Relaxed surfaces of Ni3Na2O6 (C2/m)

Miller indices refer to the conventional cell with roughly a = 5.0 Å, b = 8.6 Å, c = 5.6 Å, beta = 107.1°. A slab's termination, or an adsorbate's site, needn't be the most stable one. Unless it was free, the lattice is the bulk crystal's, which may come from another functional.

A (131) slab (12 Na, 18 Ni and 36 O atoms), relaxed in r2SCAN+U:
66
Lattice="6.9425 0 0 -3.3189 7.7472 0 0 0 25.9159" pbc="T T F"
O -0.607 1.815 7.384
Na -2.854 7.372 7.382
Na 1.809 2.469 7.494
O 0.584 4.381 7.499
O 1.822 7.015 7.452
Ni 4.676 1.033 7.732
Ni -1.082 3.599 7.725
Ni 0.165 6.184 7.744
O 2.889 0.272 7.918
O 4.115 2.839 7.929
O -1.576 5.452 7.92
O 0.172 6.3 9.74
Na 2.427 6.759 9.697
Ni 2.84 0.282 9.81
O 4.537 1.064 9.761
Ni 4.022 2.871 9.816
O -1.201 3.645 9.751
Na 1.111 4.145 9.782
Ni -1.676 5.447 9.814
O 2.311 2.102 9.851
O 3.357 4.62 10.026
O -2.214 7.265 9.968
O 2.754 0.21 11.694
O 4.027 2.933 11.692
O -1.817 5.445 11.747
Na 5.047 0.756 11.944
Ni 2.199 2.112 11.894
Na -0.634 3.385 11.929
Ni 3.402 4.682 11.896
Ni -2.3 7.267 11.883
O 2.937 6.504 11.972
O 1.653 4.025 12.135
O 0.364 1.27 12.154
O 3.405 4.584 13.782
O -2.249 7.339 13.761
O 2.121 2.105 13.945
Na 3.33 0.106 13.973
Ni 0.416 1.342 14.033
Ni 1.656 3.927 14.02
Na -1.251 5.224 13.988
Ni 2.859 6.498 14.022
O 5.622 0.653 14.223
O -0.068 3.165 14.17
O 1.031 5.676 14.224
O 0.329 1.344 15.95
O 1.701 3.989 15.89
Ni 5.536 0.581 16.107
Ni -0.209 3.162 16.102
Na 3.947 4.465 16.135
Ni 1.036 5.738 16.101
O 2.747 6.507 16.066
Na 2.631 1.85 16.22
O 4.886 2.309 16.177
O -0.683 4.964 16.165
O 0.521 7.545 16.156
O 5.488 0.59 17.999
O -0.308 3.157 17.997
O 0.944 5.77 17.988
Ni 4.893 2.425 18.173
Ni -0.802 5.01 18.192
Ni 0.382 7.576 18.185
O 4.474 4.229 18.419
Na 3.25 6.141 18.423
Na 0.969 1.237 18.536
O 3.236 1.594 18.465
O -1.277 6.794 18.534

A (10-1) slab (20 Na, 30 Ni and 60 O atoms), relaxed in r2SCAN+U:
110
Lattice="6.3271 0 0 0 17.2507 0 0 0 23.5878" pbc="T T F"
O 3.768 8.607 7.317
O 3.768 17.232 7.317
Na 1.882 1.568 7.413
O 3.802 2.838 7.411
O 3.792 5.734 7.39
Na 1.864 6.998 7.371
Na 1.882 10.193 7.413
O 3.802 11.463 7.411
O 3.792 14.359 7.39
Na 1.864 15.624 7.371
Ni 4.953 1.401 7.659
Ni 4.965 4.29 7.651
Ni 4.937 7.174 7.666
Ni 4.953 10.027 7.659
Ni 4.965 12.915 7.651
Ni 4.937 15.799 7.666
O 6.246 8.594 7.832
O 6.246 17.219 7.832
O 6.223 2.84 7.855
O 6.205 5.742 7.855
O 6.223 11.465 7.855
O 6.205 14.367 7.855
O 5.092 1.472 9.661
Na 3.173 2.887 9.677
Ni 6.318 2.872 9.736
O 5.066 4.284 9.683
Na 3.122 5.723 9.658
Ni 6.277 5.726 9.733
O 5 7.055 9.653
Ni 6.308 8.608 9.709
O 5.092 10.098 9.661
Na 3.173 11.512 9.677
Ni 6.318 11.497 9.736
O 5.066 12.909 9.683
Na 3.122 14.348 9.658
Ni 6.277 14.351 9.733
O 5 15.681 9.653
Ni 6.308 17.234 9.709
O 1.213 4.311 9.787
O 1.213 12.936 9.787
O 1.319 1.55 9.906
O 1.232 7.113 9.876
O 1.319 10.175 9.906
O 1.232 15.739 9.876
O 0.068 0.009 11.602
O 0.036 2.755 11.62
O 0.008 5.86 11.615
O 0.068 8.634 11.602
O 0.036 11.38 11.62
O 0.008 14.485 11.615
Ni 1.319 1.437 11.794
Na 4.48 1.415 11.802
Ni 1.303 4.313 11.794
Ni 1.288 7.189 11.794
Na 4.454 7.211 11.786
Na 4.48 10.04 11.802
Ni 1.319 10.062 11.794
Ni 1.303 12.938 11.794
Ni 1.288 15.814 11.794
Na 4.454 15.836 11.786
O 2.599 2.766 11.973
O 2.571 5.87 11.968
O 2.539 8.616 11.986
O 2.599 11.391 11.973
O 2.571 14.496 11.968
O 2.539 17.242 11.986
O 1.375 1.512 13.712
O 1.288 7.075 13.682
O 1.375 10.137 13.712
O 1.288 15.701 13.682
O 1.394 4.315 13.801
O 1.394 12.94 13.801
Ni 2.626 0.017 13.879
O 3.934 1.57 13.934
Ni 2.657 2.9 13.854
Na 5.812 2.903 13.93
O 3.868 4.342 13.905
Na 5.76 5.738 13.911
Ni 2.616 5.753 13.852
O 3.842 7.153 13.927
Ni 2.626 8.642 13.879
O 3.934 10.195 13.934
Ni 2.657 11.525 13.854
Na 5.812 11.528 13.93
O 3.868 12.967 13.905
Ni 2.616 14.379 13.852
Na 5.76 14.364 13.911
O 3.842 15.778 13.927
O 2.729 2.883 15.733
O 2.711 5.786 15.733
O 2.729 11.509 15.733
O 2.711 14.411 15.733
O 2.688 0.032 15.755
O 2.688 8.657 15.755
Ni 3.997 1.451 15.922
Ni 3.969 4.335 15.937
Ni 3.981 7.224 15.929
Ni 3.997 10.077 15.922
Ni 3.969 12.961 15.937
Ni 3.981 15.849 15.929
Na 0.743 1.627 16.217
O 5.142 2.892 16.198
O 5.132 5.788 16.177
Na 0.725 7.058 16.175
Na 0.743 10.252 16.217
O 5.142 11.517 16.198
O 5.132 14.413 16.177
Na 0.725 15.683 16.175
O 5.166 0.018 16.271
O 5.166 8.644 16.271
